Relaxed surfaces of MgIn (P4/mmm)

Miller indices refer to the conventional cell with roughly a = 3.2 Å, c = 4.4 Å. A slab's termination, or an adsorbate's site, needn't be the most stable one. Unless it was free, the lattice is the bulk crystal's, which may come from another functional.

A (101) slab with In4 beyond the crystal's formula (7 In and 3 Mg atoms), relaxed in r2SCAN:
10
Lattice="3.2183 0 0 0 5.435 0 0 0 24.7136" pbc="T T F"
In 0 3.43 6.953
In 1.609 0.697 7.108
Mg 0 1.639 9.758
In 1.609 4.361 9.767
In 1.609 2.436 12.357
Mg 0 5.153 12.357
In 1.609 0.51 14.946
Mg 0 3.233 14.955
In 1.609 4.174 17.605
In 0 1.441 17.761

A (101) slab with In4 beyond the crystal's formula (12 In and 8 Mg atoms), relaxed in r2SCAN:
20
Lattice="5.435 0 0 0 6.4365 0 0 0 24.7136" pbc="T T F"
In 3.492 3.218 6.919
In 0.775 1.571 7.147
In 0.775 4.865 7.147
Mg 3.493 0 7.178
Mg 1.675 3.218 9.727
Mg 1.636 0 9.821
In 4.385 1.624 9.773
In 4.385 4.812 9.773
Mg 5.178 3.218 12.332
Mg 5.128 0 12.381
In 2.436 1.609 12.357
In 2.436 4.827 12.357
In 0.487 1.594 14.941
Mg 3.235 3.218 14.893
In 0.487 4.842 14.941
Mg 3.196 0 14.987
Mg 1.378 3.218 17.536
In 4.097 1.647 17.566
In 4.097 4.79 17.566
In 1.379 0 17.795

A (101) slab (5 In and 5 Mg atoms), relaxed in r2SCAN:
10
Lattice="3.2183 0 0 0 5.435 0 0 0 24.7136" pbc="T T F"
In 1.609 0.86 7.118
Mg 0 3.567 7.163
Mg 0 1.659 9.776
In 1.609 4.398 9.772
In 1.609 2.436 12.357
Mg 0 5.153 12.357
In 1.609 0.474 14.942
Mg 0 3.213 14.938
Mg 0 1.304 17.551
In 1.609 4.011 17.596

A (101) slab with Mg4 beyond the crystal's formula (8 In and 12 Mg atoms), relaxed in r2SCAN:
20
Lattice="5.435 0 0 0 6.4365 0 0 0 24.7136" pbc="T T F"
In 0.77 1.609 7.131
Mg 0.744 4.827 7.132
Mg 3.478 0.008 7.165
Mg 3.478 3.21 7.165
In 4.351 4.827 9.723
In 4.357 1.609 9.768
Mg 1.622 3.219 9.768
Mg 1.622 6.436 9.768
In 2.436 1.609 12.357
Mg 5.153 3.229 12.357
In 2.436 4.827 12.357
Mg 5.153 6.426 12.357
In 0.514 1.609 14.945
Mg 3.249 3.219 14.945
Mg 3.249 6.436 14.945
In 0.52 4.827 14.991
Mg 1.393 0.008 17.549
Mg 1.393 3.21 17.549
In 4.101 1.609 17.583
Mg 4.127 4.827 17.582

A (101) slab with In2 beyond the crystal's formula (12 In and 10 Mg atoms), relaxed in r2SCAN:
22
Lattice="3.2183 0 0 0 10.8701 0 0 0 29.9004" pbc="T T F"
In 1.609 2.493 7.383
In 1.609 4.496 9.706
In 1.609 9.777 9.736
Mg 0 1.583 9.833
Mg 0 7.125 9.774
In 1.609 2.489 12.361
Mg 0 5.178 12.357
In 1.609 7.897 12.399
Mg 0 10.582 12.383
In 1.609 0.543 14.94
Mg 0 3.248 14.95
In 1.609 5.952 14.961
Mg 0 8.683 14.95
Mg 0 1.317 17.543
In 1.609 4.007 17.539
Mg 0 6.783 17.518
In 1.609 9.468 17.502
Mg 0 4.913 20.067
Mg 0 10.24 20.127
In 1.609 1.999 20.195
In 1.609 7.589 20.165
In 1.609 4.002 22.517

A (101) slab with Mg4 beyond the crystal's formula (3 In and 7 Mg atoms), relaxed in r2SCAN:
10
Lattice="3.2183 0 0 0 5.435 0 0 0 24.7136" pbc="T T F"
Mg 1.609 0.68 7.136
Mg 0 3.393 7.172
In 1.609 4.344 9.725
Mg 0 1.6 9.767
In 1.609 2.436 12.357
Mg 0 5.153 12.357
Mg 0 3.271 14.947
In 1.609 0.528 14.989
Mg 0 1.478 17.542
Mg 1.609 4.191 17.578
